Relaxed surfaces of BaVB2O6 (R-3)

Miller indices refer to the conventional cell with roughly a = 5.0 Å, c = 16.3 Å. A slab's termination, or an adsorbate's site, needn't be the most stable one. Unless it was free, the lattice is the bulk crystal's, which may come from another functional.

A (10-14) slab (6 B, 3 Ba, 18 O and 3 V atoms, net moment 3 μB), relaxed in r2SCAN+U:
30
Lattice="5.0192 0 0 0 7.9312 0 0 0 23.9098" pbc="T T F"
O 4.885 7.332 8.188
O 1.118 3.791 8.45
B 4.791 0.618 8.696
O 3.48 1.205 8.805
O 3.72 3.852 8.828
Ba 2.343 6.443 8.903
V 2.303 2.528 9.12
B 4.989 4.16 9.156
O 0.803 1.31 9.316
O 0.229 4.998 10.224
O 2.283 2.762 10.95
O 3.595 6.815 11.385
O 1.25 7.02 11.652
B 2.496 3.785 11.885
Ba 5.013 1.58 11.959
V 5.015 5.547 11.967
B 2.514 7.308 12.046
O 3.761 4.071 12.279
O 1.417 4.28 12.548
O 2.724 0.398 12.982
O 4.784 6.098 13.707
O 4.217 1.85 14.612
V 2.711 0.627 14.811
B 0.027 6.932 14.779
Ba 2.674 4.634 15.019
O 1.54 1.949 15.143
O 1.298 7.234 15.109
B 0.226 2.542 15.234
O 3.901 7.301 15.485
O 0.135 3.763 15.736

A (10-14) slab with H added as an adsorbate (6 B, 3 Ba, 1 H, 18 O and 3 V atoms, net moment 4 μB), relaxed in r2SCAN+U with the first 10 atoms held:
31
Lattice="5.0192 0 0 0 7.9312 0 0 0 23.9098" pbc="T T F"
O 4.848 7.337 6.927
O 1.065 3.752 7.186
B 4.785 0.624 7.437
O 3.492 1.256 7.534
O 3.676 3.912 7.596
Ba 2.31 6.496 7.643
V 2.289 2.545 7.873
B 4.962 4.178 7.903
O 0.821 1.268 8.07
O 0.255 5.02 8.955
O 2.268 2.75 9.702
O 3.612 6.863 10.152
O 1.266 7.044 10.425
B 2.51 3.791 10.617
Ba 4.993 1.565 10.703
V 0.02 5.563 10.698
B 2.531 7.338 10.836
O 3.792 4.055 10.978
O 1.451 4.309 11.281
O 2.716 0.408 11.799
O 4.774 6.055 12.441
B 0.243 6.726 13.543
O 4.018 2.033 13.64
V 2.816 0.438 13.68
Ba 2.926 4.545 13.748
O 1.562 6.785 13.814
B 0.193 2.444 14.197
O 4.307 7.337 14.338
O 0.54 3.686 14.425
O 1.128 1.342 14.501
H 0.53 0.56 14.636

A (10-14) slab with H added as an adsorbate (6 B, 3 Ba, 1 H, 18 O and 3 V atoms, net moment 4 μB), relaxed in r2SCAN+U with the first 10 atoms held:
31
Lattice="5.0192 0 0 0 7.9312 0 0 0 23.9098" pbc="T T F"
O 4.848 7.337 6.927
O 1.065 3.752 7.186
B 4.785 0.624 7.437
O 3.492 1.256 7.534
O 3.676 3.912 7.596
Ba 2.31 6.496 7.643
V 2.289 2.545 7.873
B 4.962 4.178 7.903
O 0.821 1.268 8.07
O 0.255 5.02 8.955
O 2.312 2.751 9.696
O 3.705 6.941 10.229
O 1.342 6.978 10.388
B 2.476 3.793 10.606
Ba 0.004 1.592 10.74
V 0.031 5.59 10.703
B 2.56 7.398 10.826
O 3.712 4.182 10.999
O 1.367 4.221 11.269
O 2.639 0.514 11.728
O 4.93 6.032 12.534
O 4.355 1.977 13.322
Ba 2.702 4.832 13.545
V 2.712 0.688 13.617
B 0.083 6.938 13.596
O 1.332 7.24 13.985
O 1.625 2.256 14.111
B 0.279 2.49 14.122
O 3.942 7.296 14.232
O 4.852 3.544 15.002
H 0.452 3.699 15.719

A (10-14) slab with H added as an adsorbate (6 B, 3 Ba, 1 H, 18 O and 3 V atoms, net moment 4 μB), relaxed in r2SCAN+U with the first 10 atoms held:
31
Lattice="5.0192 0 0 0 7.9312 0 0 0 23.9098" pbc="T T F"
O 4.848 7.337 6.927
O 1.065 3.752 7.186
B 4.785 0.624 7.437
O 3.492 1.256 7.534
O 3.676 3.912 7.596
Ba 2.31 6.496 7.643
V 2.289 2.545 7.873
B 4.962 4.178 7.903
O 0.821 1.268 8.07
O 0.255 5.02 8.955
O 2.331 2.78 9.705
O 3.733 6.957 10.207
O 1.376 6.968 10.255
B 2.498 3.83 10.619
Ba 0.021 1.558 10.726
V 0.051 5.612 10.683
B 2.563 7.372 10.793
O 3.734 4.22 11.023
O 1.384 4.264 11.272
O 2.569 0.427 11.75
O 0.019 6.249 12.479
O 4.372 1.847 13.352
V 2.799 0.784 13.622
B 4.936 6.904 13.644
Ba 2.627 4.653 13.731
B 0.288 2.629 14.05
O 1.599 2.115 14.182
O 3.777 7.155 14.295
O 1.133 7.292 14.276
O 0.042 3.87 14.467
H 0.894 7.7 15.116

A (10-14) slab with H added as an adsorbate (6 B, 3 Ba, 1 H, 18 O and 3 V atoms, net moment 4 μB), relaxed in r2SCAN+U with the first 10 atoms held:
31
Lattice="5.0192 0 0 0 7.9312 0 0 0 23.9098" pbc="T T F"
O 4.848 7.337 6.927
O 1.065 3.752 7.186
B 4.785 0.624 7.437
O 3.492 1.256 7.534
O 3.676 3.912 7.596
Ba 2.31 6.496 7.643
V 2.289 2.545 7.873
B 4.962 4.178 7.903
O 0.821 1.268 8.07
O 0.255 5.02 8.955
O 2.301 2.75 9.695
O 3.64 6.869 10.227
O 1.28 7.014 10.403
B 2.501 3.784 10.606
Ba 5.015 1.582 10.738
V 0.022 5.575 10.709
B 2.523 7.373 10.831
O 3.755 4.114 11
O 1.413 4.26 11.267
O 2.648 0.487 11.733
O 4.897 6.008 12.531
O 4.352 1.963 13.327
V 2.722 0.653 13.616
Ba 2.726 4.777 13.568
B 0.092 6.907 13.598
O 1.357 7.172 13.961
O 1.618 2.196 14.143
B 0.276 2.446 14.146
O 3.971 7.286 14.253
O 4.853 3.498 15.031
H 0.454 3.644 15.75

A (10-14) slab (6 B, 3 Ba, 18 O and 3 V atoms, net moment 3 μB), relaxed in r2SCAN+U with the first 10 atoms held:
30
Lattice="5.0192 0 0 0 7.9312 0 0 0 23.9098" pbc="T T F"
O 4.848 7.337 6.927
O 1.065 3.752 7.186
B 4.785 0.624 7.437
O 3.492 1.256 7.534
O 3.676 3.912 7.596
Ba 2.31 6.496 7.643
V 2.289 2.545 7.873
B 4.962 4.178 7.903
O 0.821 1.268 8.07
O 0.255 5.02 8.955
O 2.268 2.773 9.7
O 3.544 6.763 10.129
O 1.208 7.061 10.412
B 2.522 3.802 10.619
Ba 5.009 1.579 10.702
V 5.016 5.552 10.704
B 2.489 7.301 10.793
O 3.806 4.039 10.992
O 1.472 4.347 11.282
O 2.736 0.392 11.721
O 4.758 6.086 12.449
O 4.205 1.876 13.345
V 2.724 0.615 13.55
B 0.049 6.917 13.513
Ba 2.703 4.612 13.768
O 1.336 7.176 13.823
O 1.529 1.902 13.906
B 0.232 2.531 13.979
O 3.944 7.332 14.233
O 0.163 3.758 14.47
